Relaxed structures from a DFT study of these cases:
- tricarbonyl(trimethylenemethane)ruthenium adsorbed on a full inhibitor layer of trimethoxy(propyl)silane (bound by Si(nPr)(OMe)3 → SiC5H13O2* + CH3O*; 1.3 per nm²) on bare C54-TiSi2(001)
- the reaction Ru(tmm)(CO)3 → Ru(tmm)(CO)2* + CO* (Ru(tmm)(CO)3 = tricarbonyl(trimethylenemethane)ruthenium) at a full inhibitor layer of trimethoxy(propyl)silane (bound by Si(nPr)(OMe)3 → SiC5H13O2* + CH3O*; 1.3 per nm²) on bare C54-TiSi2(001)
- the reaction [CH3O]* + Ru(tmm)(CO)3 → [CH3O]Ru(tmm)(CO)2* + CO (Ru(tmm)(CO)3 = tricarbonyl(trimethylenemethane)ruthenium) at a full inhibitor layer of trimethoxy(propyl)silane (bound by Si(nPr)(OMe)3 → SiC5H13O2* + CH3O*; 1.3 per nm²) on bare C54-TiSi2(001)
- tricarbonyl(trimethylenemethane)ruthenium adsorbed on a full inhibitor layer of trimethoxy(propyl)silane (bound by Si(nPr)(OMe)3 → SiC5H13O2* + CH3O*; 1.3 per nm²), less one molecule per cell, on bare C54-TiSi2(001)

They can include metastable forms and reference structures, such as a clean host or a free molecule. Learned potentials proposed many of the starting structures, and made any amorphous part.

A slab (C19H38O9RuSi66Ti32), relaxed in r2SCAN+rVV10 with the first 48 atoms held:
165
Lattice="12.5473 0 0 -1.763 12.492 0 0 0 27.5" pbc="T T F"
Si 4.962 0.254 6
Ti 2.242 0.781 6
Si 12.07 1.307 6
Si 9.447 1.816 6
Ti 6.727 2.342 6
Si 4.008 2.869 6
Si 1.384 3.377 6
Ti 11.212 3.904 6
Si 8.493 4.43 6
Si 5.869 4.939 6
Ti 3.15 5.465 6
Si 0.43 5.992 6
Si 10.354 6.5 6
Ti 7.634 7.027 6
Si 4.915 7.553 6
Si 2.292 8.062 6
Ti -0.428 8.588 6
Si 9.4 9.115 6
Si 6.776 9.623 6
Ti 4.057 10.15 6
Si 1.338 10.676 6
Si -1.286 11.184 6
Ti 8.542 11.711 6
Si 5.822 12.238 6
Ti 0 0 8.127
Si 9.828 0.527 8.127
Si 7.204 1.035 8.127
Ti 4.485 1.562 8.127
Si 1.765 2.088 8.127
Si 11.689 2.596 8.127
Ti 8.97 3.123 8.127
Si 6.25 3.65 8.127
Si 3.627 4.158 8.127
Ti 0.907 4.684 8.127
Si 10.735 5.211 8.127
Si 8.112 5.719 8.127
Ti 5.392 6.246 8.127
Si 2.673 6.773 8.127
Si 0.049 7.281 8.127
Ti 9.877 7.808 8.127
Si 7.158 8.334 8.127
Si 4.534 8.842 8.127
Ti 1.815 9.369 8.127
Si -0.905 9.896 8.127
Si 9.019 10.404 8.127
Ti 6.299 10.931 8.127
Si 3.58 11.457 8.127
Si 0.956 11.965 8.127
Ti 6.275 0.004 10.232
Si 9.838 4.249 10.222
Si 0.919 8.324 10.25
Ti 8.1 9.381 10.237
Si 9.871 11.416 10.249
Si 3.547 0.537 10.328
Si 0.953 1.06 10.296
Si 8.064 2.08 10.269
Si 5.426 2.558 10.295
Ti 2.726 3.123 10.253
Si -0.022 3.652 10.302
Ti 7.155 4.703 10.278
Si 4.481 5.187 10.295
Si 1.868 5.674 10.295
Ti -0.861 6.24 10.256
Si 8.929 6.79 10.319
Si 6.326 7.32 10.284
Si 10.811 8.805 10.258
Si 5.351 9.933 10.308
Si 2.72 10.455 10.267
Ti 0.009 10.938 10.306
Si 7.237 11.951 10.314
Ti 10.766 1.537 10.354
Ti 3.606 7.778 10.367
Si 10.29 3.123 12.221
Si 7.686 3.306 12.315
Si 6.583 6.088 12.347
Si 11.129 7.558 12.343
Si 3.074 9.267 12.309
Si 0.504 9.463 12.339
Si 5.818 1.252 12.382
Si 3.091 1.866 12.433
Si -0.332 4.941 12.392
Ti 1.337 7.007 12.383
Si 8.51 8.123 12.411
Ti 10.371 10.092 12.379
Si 7.662 10.641 12.407
Si 5.031 11.289 12.411
Si -0.561 12.335 12.375
Si 11.187 0.009 12.483
Ti 8.549 0.846 12.515
Ti 0.403 2.37 12.53
Ti 4.987 3.85 12.454
Si 2.258 4.364 12.463
Ti 5.865 8.674 12.503
Ti 9.383 5.49 12.614
Si 4.012 6.363 12.638
Ti 2.248 11.717 12.645
O 9.428 5.56 14.464
O 5.445 8.545 14.543
O 2.083 11.623 14.458
Si 10.91 0.825 14.601
O 9.271 1.293 14.579
O 11.999 2.14 14.572
O 4.978 3.62 14.642
H 9.692 10.374 14.572
H 1.303 6.909 14.722
Si 4.349 7.244 14.802
H 11.343 3.998 15.218
H 2.739 8.978 15.203
H 11.181 9.602 15.224
H 8.829 3.188 15.312
H 7.078 6.873 15.272
H 6.744 9.882 15.398
H 7.547 1.961 15.474
C 8.62 2.139 15.543
C 12.037 3.214 15.53
H 0.505 3.604 15.544
C 9.895 6.3 15.541
H 10.981 6.47 15.466
C 10.299 10.196 15.479
H 5.025 10.346 15.476
H 0.796 10.44 15.531
H 6.847 5.159 15.604
H 9.412 7.286 15.578
C 5.729 9.517 15.562
H -1.106 12.012 15.572
C 4.891 3.233 15.726
C 1.598 7.231 15.74
C 2.901 8.022 15.712
C 1.529 11.249 15.668
C 6.574 6.165 15.935
O 5.162 6.339 15.93
H 0.774 7.871 16.073
H 9.654 9.585 16.116
C 10.65 11.519 16.143
H 1.016 12.095 16.137
H 2.405 5.271 16.215
C 9.433 12.454 16.242
H 2.3 10.892 16.361
H 8.968 1.886 16.549
H 11.778 2.842 16.524
H 9.691 5.78 16.489
H 5.651 9.048 16.546
H 8.537 11.893 16.533
C 1.678 5.987 16.612
H 0.71 5.49 16.684
H 3.205 8.256 16.74
H 11.359 0.715 17.022
H 6.937 6.323 16.956
O 4.367 12.36 16.972
C 5.548 0.843 17.114
H -1.48 11.327 17.137
O 1.772 1.741 17.296
C 2.884 2.02 17.321
Ru 4.719 2.526 17.485
H 1.998 6.255 17.622
H 6.945 4.263 17.883
H 4.683 5.307 18.015
C 6.548 3.417 18.427
C 4.366 4.447 18.592
H 7.268 2.68 18.763
H 3.386 4.503 19.049
C 5.338 3.576 19.173
C 4.815 2.363 19.724
H 5.506 1.61 20.08
H 3.844 2.385 20.204

A slab (C19H38O9RuSi66Ti32), relaxed in r2SCAN+rVV10 with the first 48 atoms held:
165
Lattice="12.5473 0 0 -1.763 12.492 0 0 0 27.5" pbc="T T F"
Si 4.962 0.254 6
Ti 2.242 0.781 6
Si 12.07 1.307 6
Si 9.447 1.816 6
Ti 6.727 2.342 6
Si 4.008 2.869 6
Si 1.384 3.377 6
Ti 11.212 3.904 6
Si 8.493 4.43 6
Si 5.869 4.939 6
Ti 3.15 5.465 6
Si 0.43 5.992 6
Si 10.354 6.5 6
Ti 7.634 7.027 6
Si 4.915 7.553 6
Si 2.292 8.062 6
Ti -0.428 8.588 6
Si 9.4 9.115 6
Si 6.776 9.623 6
Ti 4.057 10.15 6
Si 1.338 10.676 6
Si -1.286 11.184 6
Ti 8.542 11.711 6
Si 5.822 12.238 6
Ti 0 0 8.127
Si 9.828 0.527 8.127
Si 7.204 1.035 8.127
Ti 4.485 1.562 8.127
Si 1.765 2.088 8.127
Si 11.689 2.596 8.127
Ti 8.97 3.123 8.127
Si 6.25 3.65 8.127
Si 3.627 4.158 8.127
Ti 0.907 4.684 8.127
Si 10.735 5.211 8.127
Si 8.112 5.719 8.127
Ti 5.392 6.246 8.127
Si 2.673 6.773 8.127
Si 0.049 7.281 8.127
Ti 9.877 7.808 8.127
Si 7.158 8.334 8.127
Si 4.534 8.842 8.127
Ti 1.815 9.369 8.127
Si -0.905 9.896 8.127
Si 9.019 10.404 8.127
Ti 6.299 10.931 8.127
Si 3.58 11.457 8.127
Si 0.956 11.965 8.127
Ti 6.276 0.004 10.231
Si 9.842 4.247 10.227
Si 0.923 8.316 10.246
Ti 8.102 9.379 10.235
Si 9.877 11.413 10.234
Si 3.552 0.539 10.329
Si 0.949 1.066 10.291
Ti 10.764 1.542 10.342
Si 8.066 2.071 10.268
Si 5.428 2.555 10.299
Ti 2.725 3.126 10.253
Si -0.024 3.657 10.308
Ti 7.154 4.702 10.295
Si 4.481 5.19 10.294
Si 1.869 5.676 10.294
Ti -0.863 6.24 10.253
Si 8.93 6.791 10.327
Si 6.325 7.327 10.28
Si 10.814 8.795 10.261
Si 5.352 9.932 10.31
Si 2.724 10.453 10.266
Ti 0.011 10.936 10.309
Si 7.235 11.945 10.319
Ti 3.606 7.779 10.37
Si 10.27 3.106 12.228
Si 7.685 3.271 12.324
Si 6.582 6.119 12.349
Si 3.059 9.266 12.31
Si 0.497 9.445 12.332
Si 11.198 0.015 12.435
Si 5.822 1.241 12.395
Si 3.098 1.867 12.428
Ti 4.988 3.855 12.445
Si -0.355 4.952 12.402
Ti 1.33 7.002 12.387
Si 11.13 7.545 12.36
Si 8.519 8.145 12.427
Ti 10.382 10.103 12.357
Si 7.681 10.623 12.412
Si 5.026 11.294 12.416
Si -0.548 12.351 12.364
Ti 8.559 0.829 12.523
Ti 0.397 2.373 12.531
Si 2.249 4.37 12.454
Ti 5.858 8.677 12.506
Ti 9.382 5.49 12.62
Si 4.011 6.364 12.645
Ti 2.242 11.723 12.638
O 1.959 11.635 14.45
O 9.391 5.557 14.469
O 5.431 8.562 14.544
Si 10.984 0.765 14.562
O 9.335 1.199 14.603
O 12.015 2.122 14.572
O 4.992 3.609 14.635
H 1.263 6.972 14.725
Si 4.318 7.277 14.809
H 10.794 10.823 14.95
H 2.704 9.039 15.227
H 8.827 3.081 15.328
H 11.285 3.923 15.297
H 7.041 6.91 15.339
H 9.158 10.269 15.281
H 0.621 10.36 15.348
H 6.671 9.968 15.379
C 9.833 6.308 15.549
H 10.927 6.427 15.527
H 9.394 7.317 15.533
C 5.673 9.562 15.549
H 4.934 10.357 15.45
C 1.068 11.358 15.473
H 0.247 12.091 15.485
H 7.623 1.789 15.576
C 8.687 2.026 15.585
C 12.011 3.154 15.574
H 0.462 3.586 15.608
H 6.795 5.186 15.594
C 4.891 3.176 15.7
C 1.576 7.269 15.747
C 2.873 8.072 15.716
C 10.012 10.791 15.727
O 5.113 6.364 15.943
C 6.523 6.178 15.963
H 0.752 7.894 16.107
C 9.614 12.234 16.091
H 2.402 5.302 16.16
H 1.571 11.385 16.45
H 11.768 2.725 16.55
H 9.556 5.827 16.499
H 5.613 9.105 16.54
H 12.206 0.217 16.628
H 9.099 1.815 16.577
C 1.68 6.006 16.587
H 10.838 8.995 16.622
H 0.715 5.503 16.666
H 3.184 8.289 16.747
H 8.761 12.213 16.779
C 10.541 10.004 16.918
O 4.197 12.191 16.936
H 6.87 6.29 16.995
C 5.457 0.718 17.069
O 1.754 1.699 17.287
C 2.869 1.964 17.296
Ru 4.712 2.441 17.445
H -1.135 10.499 17.354
H 2.019 6.251 17.597
H 9.781 9.918 17.699
H 6.973 4.139 17.825
H 4.723 5.223 17.986
C 6.566 3.297 18.37
C 4.401 4.362 18.56
H 7.276 2.547 18.697
H 3.426 4.431 19.028
C 5.366 3.475 19.129
C 4.827 2.269 19.68
H 5.508 1.502 20.028
H 3.862 2.306 20.171

A slab (C19H38O9RuSi66Ti32), relaxed in r2SCAN+rVV10 with the first 48 atoms held:
165
Lattice="12.5473 0 0 -1.763 12.492 0 0 0 27.5" pbc="T T F"
Si 4.962 0.254 6
Ti 2.242 0.781 6
Si 12.07 1.307 6
Si 9.447 1.816 6
Ti 6.727 2.342 6
Si 4.008 2.869 6
Si 1.384 3.377 6
Ti 11.212 3.904 6
Si 8.493 4.43 6
Si 5.869 4.939 6
Ti 3.15 5.465 6
Si 0.43 5.992 6
Si 10.354 6.5 6
Ti 7.634 7.027 6
Si 4.915 7.553 6
Si 2.292 8.062 6
Ti -0.428 8.588 6
Si 9.4 9.115 6
Si 6.776 9.623 6
Ti 4.057 10.15 6
Si 1.338 10.676 6
Si -1.286 11.184 6
Ti 8.542 11.711 6
Si 5.822 12.238 6
Ti 0 0 8.127
Si 9.828 0.527 8.127
Si 7.204 1.035 8.127
Ti 4.485 1.562 8.127
Si 1.765 2.088 8.127
Si 11.689 2.596 8.127
Ti 8.97 3.123 8.127
Si 6.25 3.65 8.127
Si 3.627 4.158 8.127
Ti 0.907 4.684 8.127
Si 10.735 5.211 8.127
Si 8.112 5.719 8.127
Ti 5.392 6.246 8.127
Si 2.673 6.773 8.127
Si 0.049 7.281 8.127
Ti 9.877 7.808 8.127
Si 7.158 8.334 8.127
Si 4.534 8.842 8.127
Ti 1.815 9.369 8.127
Si -0.905 9.896 8.127
Si 9.019 10.404 8.127
Ti 6.299 10.931 8.127
Si 3.58 11.457 8.127
Si 0.956 11.965 8.127
Ti 6.257 0.015 10.246
Si 9.847 4.232 10.228
Si 1.838 5.736 10.246
Si 0.911 8.34 10.245
Ti 8.093 9.379 10.244
Si 9.855 11.421 10.249
Si 3.546 0.501 10.3
Si 0.948 1.046 10.305
Ti 10.764 1.545 10.337
Si 8.051 2.094 10.278
Si 5.422 2.585 10.299
Si -0.009 3.647 10.298
Ti 7.158 4.709 10.273
Si 4.488 5.213 10.313
Ti -0.862 6.245 10.278
Si 8.942 6.775 10.302
Si 6.336 7.314 10.281
Ti 3.615 7.794 10.324
Si 10.795 8.827 10.257
Si 5.355 9.932 10.293
Si 2.734 10.427 10.261
Ti -0.002 10.937 10.272
Si 7.217 11.985 10.288
Ti 2.722 3.113 10.37
Si 10.239 3.073 12.232
Si 7.65 3.316 12.341
Si 2.278 4.647 12.337
Si 11.135 7.616 12.336
Si 3.096 9.201 12.306
Si 0.497 9.51 12.311
Si 7.652 10.738 12.34
Si 5.707 1.291 12.364
Si -0.337 4.877 12.376
Si 6.614 6.078 12.354
Ti 1.319 7.044 12.382
Si 8.548 8.051 12.378
Ti 10.333 10.115 12.399
Si 5.035 11.257 12.384
Si -0.508 12.311 12.363
Si 11.214 0.081 12.463
Ti 8.519 0.839 12.517
Si 3.093 1.722 12.53
Ti 0.371 2.361 12.518
Ti 5.003 3.919 12.518
Ti 5.902 8.694 12.486
Ti 9.408 5.478 12.605
Ti 2.25 11.662 12.624
Si 4.081 6.545 12.662
C 2.666 2.083 14.406
O 9.484 5.571 14.428
O 2.321 11.63 14.443
O 5.66 8.695 14.532
H 9.542 10.458 14.46
Si 10.826 0.81 14.605
O 9.151 1.124 14.593
H 1.587 2.178 14.616
O 11.764 2.221 14.613
H 5.482 2.68 14.736
H -1.349 9.755 14.723
H 1.364 7.438 14.784
Si 4.455 7.503 14.831
H 2.948 1.141 14.877
C 4.789 3.497 14.908
C 3.362 3.278 14.971
H 5.18 4.509 14.994
H 11.865 4.175 15.241
H 7.124 6.38 15.191
H 2.973 9.37 15.206
C 10.333 10.228 15.201
H 3.035 5.38 15.395
H 6.119 10.525 15.357
H -1.061 12.037 15.429
H 8.203 2.717 15.528
H 7.362 9.258 15.543
H 7.357 1.149 15.609
H 1.571 4.32 15.623
C 2.651 4.38 15.559
C 9.882 6.239 15.578
H 10.973 6.375 15.593
H 9.42 7.235 15.624
C 6.291 9.467 15.563
C 2.938 11.951 15.65
C 8.328 1.64 15.663
C 11.689 3.193 15.678
C 3.075 8.404 15.716
H 0.631 9.634 15.75
H 3.968 11.569 15.669
H 4.736 0.546 15.795
C 1.696 7.759 15.795
H 9.882 9.473 15.849
O 5.183 6.558 15.949
C 10.707 11.489 15.972
H 10.693 3.187 16.125
C 6.56 6.263 16.121
C 9.478 12.391 16.191
H -0.108 2.967 16.438
H 1.729 6.843 16.39
H -0.334 8.284 16.384
C 0.665 8.724 16.356
H 6.649 5.228 16.463
H 9.587 5.681 16.476
H 5.875 9.198 16.535
H 2.391 11.515 16.494
H 8.629 11.789 16.536
H 8.789 1.424 16.627
H 3.427 8.615 16.734
H 6.981 6.917 16.89
H -1.4 11.211 16.933
H 11.446 0.633 16.978
Ru 3.908 3.337 17.041
H 0.934 9.016 17.374
C 5.214 2.163 17.745
C 2.483 2.408 17.824
O 6.053 1.454 18.113
C 4.238 4.909 18.101
O 1.57 1.848 18.27
O 4.296 5.81 18.816

A slab (C19H38O9RuSi66Ti32), relaxed in r2SCAN+rVV10 with the first 48 atoms held:
165
Lattice="12.5473 0 0 -1.763 12.492 0 0 0 27.5" pbc="T T F"
Si 4.962 0.254 6
Ti 2.242 0.781 6
Si 12.07 1.307 6
Si 9.447 1.816 6
Ti 6.727 2.342 6
Si 4.008 2.869 6
Si 1.384 3.377 6
Ti 11.212 3.904 6
Si 8.493 4.43 6
Si 5.869 4.939 6
Ti 3.15 5.465 6
Si 0.43 5.992 6
Si 10.354 6.5 6
Ti 7.634 7.027 6
Si 4.915 7.553 6
Si 2.292 8.062 6
Ti -0.428 8.588 6
Si 9.4 9.115 6
Si 6.776 9.623 6
Ti 4.057 10.15 6
Si 1.338 10.676 6
Si -1.286 11.184 6
Ti 8.542 11.711 6
Si 5.822 12.238 6
Ti 0 0 8.127
Si 9.828 0.527 8.127
Si 7.204 1.035 8.127
Ti 4.485 1.562 8.127
Si 1.765 2.088 8.127
Si 11.689 2.596 8.127
Ti 8.97 3.123 8.127
Si 6.25 3.65 8.127
Si 3.627 4.158 8.127
Ti 0.907 4.684 8.127
Si 10.735 5.211 8.127
Si 8.112 5.719 8.127
Ti 5.392 6.246 8.127
Si 2.673 6.773 8.127
Si 0.049 7.281 8.127
Ti 9.877 7.808 8.127
Si 7.158 8.334 8.127
Si 4.534 8.842 8.127
Ti 1.815 9.369 8.127
Si -0.905 9.896 8.127
Si 9.019 10.404 8.127
Ti 6.299 10.931 8.127
Si 3.58 11.457 8.127
Si 0.956 11.965 8.127
Si 8.086 2.07 10.248
Si 5.426 2.599 10.249
Si 9.902 4.157 10.242
Ti 8.109 9.364 10.247
Si 3.589 0.506 10.33
Si 0.917 1.074 10.288
Ti 10.756 1.529 10.331
Ti 2.722 3.125 10.268
Ti 7.194 4.69 10.262
Si 4.457 5.275 10.277
Si 1.855 5.696 10.321
Ti 11.66 6.241 10.277
Si 8.951 6.752 10.279
Si 6.326 7.299 10.277
Ti 3.618 7.803 10.282
Si 0.923 8.295 10.256
Si 10.797 8.825 10.266
Si 5.371 9.89 10.284
Si 2.723 10.384 10.279
Ti 0 10.935 10.318
Si 9.86 11.464 10.299
Si 7.223 11.971 10.254
Ti 4.507 12.485 10.274
Si 0.003 3.667 10.361
Si 10.269 2.99 12.318
Si 7.709 3.237 12.319
Si 6.63 6.06 12.329
Si 11.122 7.624 12.345
Si 8.548 7.994 12.333
Si 0.515 9.434 12.328
Si 7.672 10.759 12.307
Si 5.975 1.33 12.369
Si 3.034 1.692 12.351
Si 2.409 4.464 12.391
Si -0.506 4.965 12.446
Si 3.118 9.148 12.352
Ti 10.332 10.134 12.419
Si 5.011 11.12 12.355
Si -0.599 12.362 12.374
Ti 8.494 0.758 12.456
Ti 5.023 3.911 12.474
Ti 1.373 6.972 12.498
Ti 5.813 8.602 12.542
Si 11.166 0.222 12.645
Ti 0.507 2.436 12.603
Ti 9.341 5.443 12.592
Si 4.056 6.626 12.56
Ti 2.241 11.637 12.608
C 4.574 2.004 13.377
O 4.757 3.051 14.219
H 1.64 2.057 14.328
Ru 0.939 4.795 14.32
C 2.231 6.287 14.326
O 9.183 5.588 14.382
O 2.051 11.698 14.408
O 8.554 0.543 14.55
O 5.896 8.703 14.523
H 9.735 10.311 14.488
H -0.146 2.023 14.703
Si 10.228 0.715 14.812
C 0.778 2.615 14.78
H -1.051 10.066 14.897
Si 4.473 7.703 15.011
H 7.766 9.341 15.073
O 3.091 6.52 15.218
H 3.61 9.989 15.203
H 4.983 12.343 15.246
O 10.414 2.279 15.27
C 10.498 10.272 15.295
H 7.66 6.506 15.407
C 7.483 0.613 15.508
H 3.861 0.948 15.5
H 7.014 1.598 15.458
C 8.736 6.319 15.485
H 9.266 7.277 15.535
C 6.743 9.369 15.451
H 6.419 10.408 15.546
H 3.076 3.754 15.579
C -0.269 5.555 15.575
H 1.539 8.496 15.638
H -1.489 12.334 15.574
C 1.884 12.371 15.618
H 8.751 3.345 15.878
H 5.043 4.772 15.86
C 3.594 9.135 15.888
H 10.202 9.416 15.905
C 2.13 4.037 16.037
O 5.474 6.804 15.971
H 0.855 12.26 15.982
C 10.442 11.58 16.076
C 1.157 2.961 16.172
C 8.998 12.096 16.241
C 9.695 2.97 16.283
O 11.636 6.139 16.335
H 8.944 5.774 16.411
C 2.173 8.928 16.42
H 6.697 8.862 16.416
H 8.316 11.254 16.387
H 2.56 11.956 16.375
H 7.873 0.428 16.511
H 10.305 3.81 16.611
C 5.263 5.55 16.592
H 1.731 9.903 16.645
H 4.254 9.411 16.724
H 2.246 4.702 16.888
H 10.681 0.219 17.145
H 9.495 2.324 17.147
H 6.185 5.289 17.118
H 10.901 11.424 17.056
H 12.244 1.847 17.235
C 0.523 2.544 17.283
H 4.444 5.594 17.316
H 2.526 7.072 17.494
C 2.11 8.065 17.674
H 1.082 7.935 18.016
H 0.802 2.935 18.254
H 2.681 8.525 18.486

A slab (C12H32O6Si66Ti32), relaxed in r2SCAN+rVV10 with the first 48 atoms held:
148
Lattice="12.5473 0 0 -1.763 12.492 0 0 0 25" pbc="T T F"
Si 4.962 0.254 6
Ti 2.242 0.781 6
Si 12.07 1.307 6
Si 9.447 1.816 6
Ti 6.727 2.342 6
Si 4.008 2.869 6
Si 1.384 3.377 6
Ti 11.212 3.904 6
Si 8.493 4.43 6
Si 5.869 4.939 6
Ti 3.15 5.465 6
Si 0.43 5.992 6
Si 10.354 6.5 6
Ti 7.634 7.027 6
Si 4.915 7.553 6
Si 2.292 8.062 6
Ti -0.428 8.588 6
Si 9.4 9.115 6
Si 6.776 9.623 6
Ti 4.057 10.15 6
Si 1.338 10.676 6
Si -1.286 11.184 6
Ti 8.542 11.711 6
Si 5.822 12.238 6
Ti 0 0 8.127
Si 9.828 0.527 8.127
Si 7.204 1.035 8.127
Ti 4.485 1.562 8.127
Si 1.765 2.088 8.127
Si 11.689 2.596 8.127
Ti 8.97 3.123 8.127
Si 6.25 3.65 8.127
Si 3.627 4.158 8.127
Ti 0.907 4.684 8.127
Si 10.735 5.211 8.127
Si 8.112 5.719 8.127
Ti 5.392 6.246 8.127
Si 2.673 6.773 8.127
Si 0.049 7.281 8.127
Ti 9.877 7.808 8.127
Si 7.158 8.334 8.127
Si 4.534 8.842 8.127
Ti 1.815 9.369 8.127
Si -0.905 9.896 8.127
Si 9.019 10.404 8.127
Ti 6.299 10.931 8.127
Si 3.58 11.457 8.127
Si 0.956 11.965 8.127
Si 8.065 2.079 10.246
Ti 2.704 3.135 10.232
Si 6.307 7.348 10.246
Si 0.909 8.314 10.243
Ti 8.122 9.375 10.234
Si 3.541 0.558 10.331
Si 0.927 1.087 10.276
Ti 10.747 1.541 10.346
Si 5.403 2.612 10.279
Si -0.032 3.652 10.303
Si 9.884 4.19 10.273
Ti 7.187 4.677 10.263
Si 4.481 5.189 10.29
Si 1.846 5.681 10.284
Ti -0.875 6.245 10.273
Si 8.944 6.792 10.319
Ti 3.595 7.797 10.305
Si 10.812 8.821 10.271
Si 5.377 9.879 10.303
Si 2.739 10.405 10.286
Ti 0.022 10.938 10.313
Si 9.879 11.444 10.274
Si 7.238 11.921 10.287
Ti 4.52 12.489 10.327
Si 6.749 6.129 12.216
Si 10.246 3.007 12.335
Si 7.675 3.23 12.311
Si 0.532 9.448 12.32
Si -0.545 12.374 12.322
Ti 8.455 0.756 12.371
Si 5.693 1.44 12.371
Si 3.126 1.929 12.436
Si 2.265 4.383 12.417
Si -0.373 4.914 12.41
Si 3.864 6.415 12.401
Ti 1.289 6.991 12.4
Si 11.111 7.589 12.367
Si 8.544 8.152 12.421
Si 3.114 9.197 12.369
Ti 10.366 10.141 12.407
Si 7.66 10.624 12.423
Si 5.086 11.056 12.418
Si 11.095 0.122 12.535
Ti 0.477 2.38 12.537
Ti 4.987 3.96 12.521
Ti 5.885 8.533 12.542
Ti 9.387 5.479 12.616
Ti 2.25 11.728 12.593
O 9.318 5.459 14.45
H -1.129 10.571 14.422
O 2.106 11.86 14.403
Si 4.573 6.427 14.549
H 8.476 1.634 14.589
O 0.105 2.018 14.615
O 5.271 4.861 14.591
H 9.657 10.227 14.622
Si 11.494 0.767 14.72
O 5.692 7.709 14.66
H 1.643 6.095 14.962
H 1.945 7.816 15.239
C 10.591 10.496 15.154
H 8.837 0.016 15.309
H 7.58 7.181 15.349
H 2.774 0.766 15.425
C 8.944 1.1 15.445
H 7.153 4.547 15.395
C 3.637 0.098 15.557
O 10.286 1.508 15.602
H 1.537 3.147 15.555
C 6.107 4.323 15.625
H 11.006 8.419 15.586
C 0.501 2.847 15.719
H 5.959 3.243 15.651
C 9.942 5.198 15.661
H 10.966 5.599 15.663
C 2 6.824 15.709
C 6.728 7.794 15.655
H 7.037 8.836 15.727
H 4.509 0.719 15.805
H -0.139 3.73 15.756
H 9.997 4.116 15.848
C 10.41 11.867 15.816
C 3.461 6.506 16.068
C 10.919 9.368 16.12
H 8.376 1.394 16.33
H -1.184 12.179 16.261
H 1.675 11.92 16.404
H 9.394 5.668 16.491
H 5.833 4.75 16.594
H 3.495 5.543 16.591
H 0.045 7.003 16.641
H 6.34 7.459 16.622
H -0.685 9.561 16.637
H 0.413 2.287 16.653
H 9.707 11.764 16.652
H 3.828 7.261 16.773
C 1.076 6.776 16.918
H 10.135 9.264 16.876
H 1.092 5.783 17.377
H 1.388 7.497 17.677
